Relaxed surfaces of La2In (P63/mmc)

Miller indices refer to the conventional cell with roughly a = 5.5 Å, c = 7.0 Å. A slab's termination, or an adsorbate's site, needn't be the most stable one. Unless it was free, the lattice is the bulk crystal's, which may come from another functional.

A (11-20) slab (10 In and 20 La atoms), relaxed in PBEsol with the first 6 atoms held:
30
Lattice="6.9746 0 0 0 9.6032 0 0 0 26.7289" pbc="T T F"
La 0 0 13.364
La 3.487 0 13.364
La 1.744 3.201 13.364
In 5.231 3.201 13.364
In 1.744 6.402 13.364
La 5.231 6.402 13.364
La 1.744 3.273 7.608
La 5.231 6.33 7.608
In 5.231 3.069 7.87
In 1.744 6.534 7.87
La 0 0 8.178
La 3.487 0 8.178
La 0 4.802 10.423
La 3.487 4.802 10.423
In 1.744 1.7 10.505
In 5.231 7.903 10.505
La 5.231 1.551 10.674
La 1.744 8.052 10.674
La 5.231 1.551 16.055
La 1.744 8.052 16.055
In 1.744 1.7 16.224
In 5.231 7.903 16.224
La 0 4.802 16.306
La 3.487 4.802 16.306
La 0 0 18.551
La 3.487 0 18.551
In 5.231 3.069 18.859
In 1.744 6.534 18.859
La 1.744 3.273 19.12
La 5.231 6.33 19.12

A (10-12) slab (10 In and 20 La atoms), relaxed in PBEsol with the first 6 atoms held:
30
Lattice="5.5444 0 0 0 11.8687 0 0 0 27.8671" pbc="T T F"
La 2.772 5.877 13.463
In 0 11.812 13.463
La 2.772 2.263 13.934
La 0 8.197 13.934
In 0 4.582 14.404
La 2.772 10.517 14.404
La 2.772 2.152 7.974
In 0 7.749 8.041
La 2.772 9.572 8.3
La 2.772 6.334 8.564
In 0 0.408 8.746
La 0 3.683 8.682
In 2.772 3.932 10.719
La 2.772 0.21 10.794
La 0 9.767 10.771
La 0 6.117 11.102
In 2.772 8.373 11.472
La 0 2.493 11.595
La 0 2.032 16.272
In 2.772 8.021 16.395
La 0 10.278 16.765
In 2.772 0.593 17.148
La 2.772 4.316 17.073
La 0 6.627 17.097
In 0 4.118 19.121
La 0 0.842 19.185
La 2.772 10.061 19.303
La 2.772 6.823 19.567
In 0 8.645 19.826
La 2.772 2.374 19.893

A (10-10) slab (12 In and 24 La atoms), relaxed in PBEsol with the first 16 atoms held:
36
Lattice="6.9746 0 0 0 11.0889 0 0 0 30.0449" pbc="T T F"
La 0 2.772 12.622
La 3.487 2.772 12.622
La 0 8.317 12.622
La 3.487 8.317 12.622
In 1.744 0 14.222
La 5.231 0 14.222
In 1.744 5.544 14.222
La 5.231 5.544 14.222
La 1.744 2.772 15.823
In 5.231 2.772 15.823
La 1.744 8.317 15.823
In 5.231 8.317 15.823
La 0 0 17.423
La 3.487 0 17.423
La 0 5.544 17.423
La 3.487 5.544 17.423
La 0.052 0 8.38
La 3.435 0 8.38
La 5.231 2.88 9.303
La 5.231 8.198 9.318
In 1.744 2.663 9.385
In 1.744 8.432 9.407
La 1.744 5.542 10.793
La 1.744 0.012 11.111
In 5.231 0.004 11.056
In 5.231 5.535 11.077
La 5.231 8.305 18.934
In 1.744 2.782 18.967
In 1.744 8.313 18.989
La 5.231 2.775 19.252
In 5.231 10.974 20.638
La 1.744 0.118 20.727
La 1.744 5.437 20.742
In 5.231 5.653 20.66
La 3.54 8.317 21.664
La 6.922 8.317 21.664

A (0001) slab (8 In and 16 La atoms), relaxed in PBEsol with the first 10 atoms held:
24
Lattice="5.5444 0 0 0 9.6032 0 0 0 29.5891" pbc="T T F"
In 2.772 1.601 13.051
La 0 3.201 13.051
In 0 6.402 13.051
La 2.772 8.003 13.051
La 0 0 14.795
La 2.772 4.802 14.795
La 2.772 1.601 16.538
In 0 3.201 16.538
La 0 6.402 16.538
In 2.772 8.003 16.538
La 0 0.108 8.441
La 2.772 1.759 9.433
In 2.772 8.1 9.562
La 0 6.302 9.68
In 0 3.14 9.806
La 2.772 5.041 11.118
La 0 9.54 11.267
La 2.772 4.865 18.323
La 0 9.364 18.471
In 2.772 1.662 19.783
La 2.772 8.103 19.909
In 0 6.305 20.027
La 0 3.043 20.156
La 2.772 4.693 21.148

A (11-24) slab (14 In and 28 La atoms), relaxed in PBEsol with the first 18 atoms held:
42
Lattice="9.6032 0 0 0 13.0999 0 0 0 24.4958" pbc="T T F"
La 3.201 2.785 10.772
In 6.402 2.785 10.772
La 4.802 6.06 10.772
In 3.201 9.335 10.772
La 6.402 9.335 10.772
La 4.802 12.61 10.772
In 1.601 0.438 12.248
La 8.003 0.438 12.248
La 0 3.713 12.248
La 1.601 6.988 12.248
In 8.003 6.988 12.248
La 0 10.263 12.248
La 4.802 1.367 13.724
In 3.201 4.642 13.724
La 6.402 4.642 13.724
La 4.802 7.917 13.724
La 3.201 11.192 13.724
In 6.402 11.192 13.724
In 3.539 0.708 7.969
La 6.701 1.28 7.953
In 6.064 7.258 7.969
La 2.902 7.83 7.953
La 4.47 3.891 8.082
La 5.134 10.441 8.082
La 0.456 1.449 9.232
La 8.047 5.023 9.192
La 9.147 7.999 9.232
La 1.556 11.573 9.192
In 1.647 5.208 9.344
In 7.956 11.758 9.344
In 7.956 2.219 15.152
In 1.647 8.768 15.152
La 1.556 2.404 15.304
La 9.147 5.977 15.264
La 8.047 8.954 15.304
La 0.456 12.527 15.264
La 5.134 3.536 16.414
La 4.47 10.086 16.414
In 3.539 0.169 16.526
La 2.902 6.146 16.543
In 6.064 6.719 16.526
La 6.701 12.696 16.543

A (21-30) slab (24 In and 48 La atoms), relaxed in PBEsol with the first 28 atoms held:
72
Lattice="6.9746 0 0 0 29.3384 0 0 0 26.5291" pbc="T T F"
La 0 10.478 11.45
La 3.487 10.478 11.45
La 0 25.147 11.45
La 3.487 25.147 11.45
In 1.744 7.335 12.055
La 5.231 7.335 12.055
In 1.744 22.004 12.055
La 5.231 22.004 12.055
La 1.744 4.191 12.66
In 5.231 4.191 12.66
La 1.744 18.86 12.66
In 5.231 18.86 12.66
La 0 1.048 13.265
La 3.487 1.048 13.265
La 0 15.717 13.265
La 3.487 15.717 13.265
In 1.744 12.574 13.869
La 5.231 12.574 13.869
In 1.744 27.243 13.869
La 5.231 27.243 13.869
La 1.744 9.43 14.474
In 5.231 9.43 14.474
La 1.744 24.099 14.474
In 5.231 24.099 14.474
La 0 6.287 15.079
La 3.487 6.287 15.079
La 0 20.956 15.079
La 3.487 20.956 15.079
La 5.231 26.109 8.316
La 0.044 29.142 8.344
La 3.443 29.142 8.344
La 5.231 11.504 8.387
In 1.744 26.281 8.575
In 1.744 11.298 8.695
La 1.744 8.182 8.858
La 1.744 23.063 8.882
In 5.231 8.321 9.057
In 5.231 22.982 9.062
In 1.744 2.259 9.989
La 3.501 5.355 10.011
La 6.961 5.355 10.011
La 3.511 20.044 10.01
La 6.951 20.044 10.01
La 5.231 2.128 10.144
La 5.231 16.705 10.079
In 1.744 17.003 10.139
La 1.744 13.811 10.648
In 5.231 13.583 10.863
In 5.231 28.248 10.887
La 1.744 28.458 10.934
La 5.231 17.645 15.595
In 1.744 17.855 15.642
In 1.744 3.182 15.666
La 5.231 2.954 15.881
La 1.744 14.637 16.385
In 5.231 29.101 16.39
La 1.744 0.06 16.45
La 0.013 11.41 16.519
La 3.474 11.41 16.519
In 5.231 14.506 16.54
La 0.023 26.059 16.519
La 3.464 26.059 16.519
In 1.744 8.444 17.472
In 1.744 23.121 17.467
La 5.231 23.04 17.647
La 5.231 8.583 17.671
In 5.231 5.467 17.834
In 5.231 19.822 17.954
La 1.744 5.261 18.142
La 3.531 16.961 18.185
La 6.93 16.961 18.185
La 1.744 19.994 18.213
